Relaxed surfaces of HgBi2 (P-3m1)

Miller indices refer to the conventional cell with roughly a = 4.4 Å, c = 6.2 Å. A slab's termination, or an adsorbate's site, needn't be the most stable one. Unless it was free, the lattice is the bulk crystal's, which may come from another functional.

A (0001) slab (6 Bi and 3 Hg atoms), relaxed in r2SCAN+rVV10 with the first 3 atoms held:
9
Lattice="4.4691 0 0 -2.2345 3.8704 0 0 0 29.2216" pbc="T T F"
Bi 0 2.58 12.791
Bi 2.235 1.29 14.511
Hg 0 0 16.431
Bi 0 2.58 7.056
Bi 2.235 1.29 8.709
Hg 0 0 10.808
Bi 0 2.58 18.514
Bi 2.235 1.29 20.181
Hg 0 0 22.471
